Relaxed point defects in Al2WO6 (P-31m)

Each is one defect in a periodic cell, named by the atoms that it adds and removes. Nearby atoms may have rearranged, and its site needn't be the most stable one. Unless it was free, the lattice is the bulk crystal's, which may come from another functional.

Tc in place of one Al atom (Al15O48TcW8, charge -1, atomic moments summing to 0.9 μB), loosely relaxed in HSE06:
72
Lattice="9.5107 0 0 4.7553 8.2365 0 2.3777 -4.1182 8.5473" pbc="T T T"
Al 7.086 1.344 0.007
Al 7.123 6.851 0.004
O 1.571 0.007 1.019
O 6.321 -0.03 1.021
O 3.988 1.354 1.03
O 6.342 2.756 1.021
O 3.964 4.131 1.049
O 6.317 5.494 1.03
O 11.099 5.47 1.038
O 8.711 6.878 1.024
O 13.488 6.867 1.043
O 8.665 1.302 1.057
O 11.206 2.733 1.094
O 8.66 4.196 1.078
W 4.751 -0.003 2.149
W 7.11 4.135 2.148
W 9.527 -0.04 2.156
W 11.916 4.138 2.15
O 5.54 -1.371 3.225
O 3.184 -0.006 3.241
O 7.956 -0.005 3.232
O 5.542 1.358 3.218
O 10.303 1.356 3.236
O 7.91 2.749 3.227
O 10.317 4.124 3.241
O 10.307 -1.367 3.264
O 12.679 2.766 3.26
O 5.532 4.123 3.267
O 7.888 5.484 3.257
O 12.682 5.496 3.266
Al 9.511 2.744 4.247
Al 2.393 -1.379 4.326
Al 7.126 -1.362 4.275
Al 7.14 1.367 4.258
Al 11.901 1.37 4.285
Al 4.752 2.743 4.272
Al 9.498 5.491 4.277
Al 14.266 5.486 4.3
O 6.375 0.012 5.244
O 3.966 -1.404 5.281
O 8.718 -1.357 5.291
O 11.08 0.005 5.308
O 3.984 1.375 5.271
O 8.727 1.38 5.28
O 6.346 2.748 5.282
O 11.102 2.756 5.298
O 8.697 4.094 5.28
O 13.456 4.119 5.318
O 6.339 5.473 5.324
O 11.102 5.476 5.304
W 4.794 0.01 6.391
W 9.483 0.013 6.399
W 7.134 4.08 6.399
W 11.881 4.118 6.4
O 3.238 -2.822 7.459
O 7.897 -2.758 7.518
O 5.534 -1.368 7.549
O 10.194 -1.369 7.478
O 7.916 0.007 7.507
O 12.681 0.068 7.51
O 5.575 1.407 7.546
O 10.294 1.354 7.524
O 7.93 2.744 7.514
O 12.681 2.769 7.513
O 10.322 4.094 7.518
O 15.082 4.128 7.523
Al 4.794 -2.765 8.539
Al 7.125 -1.359 8.546
Tc 11.895 -1.368 8.545
Al 7.126 1.376 8.533
Al 11.889 1.422 8.539
Al 14.282 2.731 8.534

Tc in place of one Al atom (Al15O48TcW8, charge -2), relaxed in HSE06:
72
Lattice="9.5107 0 0 4.7553 8.2365 0 2.3777 -4.1182 8.5473" pbc="T T T"
Al 2.385 1.367 0.002
Al 4.753 2.769 0
O 1.57 0.014 1.014
O 6.316 -0.003 1.02
O 3.971 1.369 1.024
O 6.35 2.76 1.011
O 3.975 4.134 1.028
O 6.32 5.512 1.028
O 11.09 5.484 1.015
O 8.713 6.892 1.022
O 13.465 6.851 1.03
O 8.694 1.294 1.072
O 11.183 2.766 1.08
O 8.659 4.211 1.08
W 4.749 0.006 2.141
W 9.491 -0.016 2.141
W 11.907 4.127 2.139
W 7.118 4.15 2.14
O 5.53 -1.358 3.235
O 3.183 0.006 3.245
O 7.922 -0.002 3.245
O 5.535 1.365 3.221
O 10.309 1.373 3.234
O 7.905 2.751 3.217
O 10.302 4.137 3.243
O 10.309 -1.368 3.271
O 12.688 2.769 3.263
O 5.53 4.13 3.264
O 7.893 5.506 3.268
O 12.675 5.51 3.27
Al 9.5 2.746 4.23
Al 2.361 -1.365 4.306
Al 7.128 -1.363 4.272
Al 7.132 1.382 4.264
Al 11.885 1.382 4.272
Al 4.762 2.761 4.273
Al 9.494 5.49 4.27
Al 14.26 5.505 4.276
O 3.966 -1.367 5.301
O 8.702 -1.355 5.294
O 6.339 0.009 5.271
O 11.088 0.022 5.307
O 3.978 1.385 5.277
O 8.715 1.392 5.269
O 6.333 2.74 5.278
O 11.098 2.771 5.297
O 8.704 4.098 5.272
O 13.449 4.13 5.318
O 6.324 5.488 5.323
O 11.088 5.489 5.308
W 4.759 0.023 6.403
W 9.478 0.013 6.399
W 7.141 4.108 6.4
W 11.879 4.126 6.401
O 3.22 -2.829 7.456
O 7.898 -2.745 7.521
O 5.525 -1.355 7.529
O 10.206 -1.344 7.463
O 7.898 0.017 7.512
O 12.724 0.106 7.456
O 5.555 1.391 7.514
O 10.294 1.371 7.528
O 7.923 2.735 7.514
O 12.671 2.778 7.518
O 10.316 4.116 7.521
O 15.065 4.135 7.531
Al 9.491 -2.744 8.542
Tc 11.888 -1.363 8.537
Al 7.128 1.383 8.542
Al 11.878 1.398 8.543
Al 9.489 2.747 8.545
Al 14.273 2.746 8.542
